Relaxed point defects in MnTiN2 (P-3m1)

Each is one defect in a periodic cell, named by the atoms that it adds and removes. Nearby atoms may have rearranged, and its site needn't be the most stable one. Unless it was free, the lattice is the bulk crystal's, which may come from another functional.

One N vacancy (Mn36N71Ti36, net moment 0.2 μB), relaxed in r2SCAN:
143
Lattice="0 -10.356 0.0391 9.0013 5.178 -0.0196 0 -0.0552 14.7419" pbc="T T T"
Mn 0 -5.194 0.031
Mn 6.016 -5.169 0.029
Mn 4.484 -2.581 0.01
Mn 2.985 0.009 0.01
Mn 4.517 2.597 -0.01
N 2.971 -8.627 1.196
N 1.475 -6.081 1.195
N 4.505 -6.039 1.188
N 7.522 -6.008 1.191
N 0 -3.455 1.172
N 3.005 -3.457 1.17
N 6.03 -3.449 1.177
N 4.496 -0.861 1.168
N 7.526 -0.903 1.175
N 1.479 -0.83 1.172
N 5.996 1.721 1.151
Mn 2.994 -6.953 2.43
Mn 1.503 -4.37 2.42
Mn 4.497 -4.364 2.422
Mn 0 -1.779 2.412
Mn 2.999 -1.779 2.411
Mn 6.007 -1.775 2.41
Mn 1.519 0.8 2.44
Mn 4.504 0.814 2.402
Mn 7.498 0.808 2.4
Mn 6.002 3.399 2.392
Mn 0 -6.909 2.499
Mn 7.482 -4.378 2.459
N 7.514 -2.64 3.746
N 1.487 -7.818 3.766
N 0 -5.229 3.782
N 3 -5.225 3.798
N 5.998 -5.221 3.791
N 1.5 -2.628 3.787
N 4.505 -2.635 3.787
N 0 -0.036 3.756
N 3.004 -0.043 3.771
N 6.002 -0.047 3.778
N 4.496 2.543 3.767
N 7.501 2.55 3.767
Ti 0 -8.663 4.946
Ti 4.512 -6.073 4.934
Ti 0 -3.494 4.923
Ti 3 -3.489 4.934
Ti 5.996 -3.481 4.937
Ti 1.496 -0.901 4.924
Ti 4.489 -0.895 4.914
Ti 7.488 -0.899 4.934
Ti 3.005 1.697 4.918
Ti 6.002 1.689 4.914
Ti 7.505 4.277 4.904
Ti 1.514 -6.077 4.953
N 1.498 0.827 6.14
N 4.499 0.826 6.142
N 7.503 0.825 6.14
N 6.001 3.415 6.134
N 0 -6.945 6.169
N 3 -6.942 6.171
N 1.499 -4.353 6.16
N 4.502 -4.352 6.162
N 7.503 -4.351 6.16
N 0 -1.764 6.151
N 3.001 -1.763 6.154
N 6.001 -1.764 6.151
Ti 0 -10.382 7.414
Ti 1.494 -7.802 7.404
Ti 4.494 -7.792 7.398
Ti 0 -5.209 7.388
Ti 3.001 -5.211 7.388
Ti 6.001 -5.207 7.393
Ti 1.498 -2.62 7.377
Ti 4.507 -2.614 7.379
Ti 7.507 -2.624 7.384
Ti 3 -0.029 7.373
Ti 6 -0.033 7.368
Ti 7.503 2.558 7.358
N 0 -8.656 8.638
N 3 -8.654 8.632
N 1.5 -6.065 8.619
N 4.503 -6.062 8.621
N 7.501 -6.064 8.621
N 0 -3.477 8.608
N 3.001 -3.474 8.606
N 6.001 -3.476 8.613
N 1.501 -0.886 8.602
N 4.498 -0.884 8.601
N 7.501 -0.887 8.6
N 6 1.704 8.587
Ti 3.003 -6.93 9.847
Ti 1.497 -4.34 9.84
Ti 4.493 -4.343 9.842
Ti 7.503 -4.338 9.846
Ti 0 -1.752 9.832
Ti 2.999 -1.751 9.832
Ti 5.998 -1.752 9.828
Ti 4.509 0.835 9.822
Ti 7.505 0.838 9.82
Ti 1.498 -9.516 9.866
Ti 0 -6.937 9.853
Ti 6.003 -6.929 9.852
N 0 -10.372 11.015
N 1.501 -7.786 11.004
N 4.502 -7.774 10.998
N 0 -5.188 10.997
N 3.003 -5.191 10.98
N 5.986 -5.2 11.009
N 1.5 -2.607 10.972
N 4.5 -2.596 10.979
N 7.501 -2.608 10.985
N 3.016 -0.022 10.989
N 5.998 -0.013 10.96
N 7.501 2.571 10.952
Mn 1.504 -6.04 12.35
Mn 4.486 -0.86 12.336
Mn 7.497 -0.862 12.33
Mn 6.005 1.726 12.332
Mn 0 -8.635 12.386
Mn 2.998 -8.628 12.375
Mn 4.515 -6.038 12.356
Mn 7.51 -6.04 12.376
Mn 0 -3.473 12.35
Mn 2.996 -3.452 12.352
Mn 6.003 -3.45 12.356
Mn 1.491 -0.862 12.356
N 5.94 -1.747 13.548
N 0 -6.982 13.645
N 3.061 -6.925 13.567
N 1.499 -4.373 13.606
N 4.511 -4.374 13.591
N 7.523 -4.352 13.636
N 0 -1.796 13.578
N 2.982 -1.777 13.595
N 4.49 0.804 13.571
N 7.502 0.805 13.586
N 6.019 3.401 13.575
N 1.478 -9.53 13.655
Mn 7.472 -2.625 14.739
Mn 0 -0.091 14.734
Mn 5.992 -0.06 14.735
Mn 7.511 2.531 14.731
Mn 1.529 -7.803 14.758
Mn 3.01 -5.238 14.754
Mn 1.491 -2.647 14.75
